Relaxed point defects in WCu3KS4 (P2)

Each is one defect in a periodic cell, named by the atoms that it adds and removes. Nearby atoms may have rearranged, and its site needn't be the most stable one. Unless it was free, the lattice is the bulk crystal's, which may come from another functional.

One Cu vacancy (Cu23K8S32W8, net moment 0.2 μB), relaxed in r2SCAN:
71
Lattice="10.9491 0 0.0975 -2.673 10.9373 6.7806 -2.673 -10.9373 6.7806" pbc="T T T"
W 10.908 -0.01 0.143
S 1.301 1.289 1.344
S 9.556 -1.384 1.438
S 4.131 -1.302 1.353
S 6.784 1.355 1.397
K 1.394 -1.413 3.427
K 1.416 4.06 3.369
K 6.843 -1.38 3.461
K 6.894 4.081 3.464
S -1.328 -1.344 5.445
S 1.453 6.815 5.448
S -1.374 -6.76 5.474
S 4.123 -6.827 5.497
S 1.459 -4.16 5.477
S 6.893 -4.091 5.509
S 4.129 -1.325 5.49
S 1.458 1.34 5.456
S 6.933 1.341 5.505
S -1.331 4.132 5.453
S 4.147 4.131 5.488
S 6.952 6.796 5.503
Cu 0.064 -10.848 6.805
Cu -2.597 -8.198 6.792
Cu 2.725 -8.198 6.818
Cu 0.064 -5.524 6.805
Cu 0.064 -2.757 6.805
Cu -2.664 -2.728 6.785
Cu 2.792 -2.728 6.824
W -2.666 0.02 6.774
Cu 0.064 0.009 6.805
W 2.794 0.02 6.836
Cu -2.674 2.745 6.786
Cu 0.064 2.731 6.805
Cu 2.803 2.745 6.824
W -2.666 5.484 6.796
Cu 0.064 5.489 6.805
W 2.795 5.484 6.814
Cu -2.662 8.215 6.783
Cu 0.064 8.211 6.805
Cu 2.791 8.215 6.827
Cu 5.539 -10.898 6.854
Cu 5.539 -8.196 6.854
Cu 5.539 -5.491 6.854
W 2.838 -5.435 6.854
W 8.239 -5.435 6.853
Cu 5.539 -2.69 6.854
Cu 5.539 0.016 6.854
Cu 5.539 2.734 6.854
Cu 5.539 5.477 6.854
Cu 5.539 8.145 6.854
S 1.502 -6.76 8.136
S -1.33 -4.16 8.133
S 6.955 -6.827 8.211
S 4.185 -4.091 8.199
S 1.457 -1.344 8.165
S 6.948 -1.325 8.217
S -1.329 1.34 8.154
S 4.145 1.341 8.203
S 1.46 4.132 8.157
S 6.931 4.131 8.219
S -1.325 6.815 8.162
S 4.125 6.796 8.204
K -1.266 -1.413 10.183
K 4.234 -1.38 10.247
K -1.287 4.06 10.241
K 4.184 4.081 10.243
S 1.522 -1.384 12.269
S -4.003 -1.302 12.257
S -1.173 1.289 12.266
S 4.294 1.355 12.311
W 0.17 -0.01 13.565
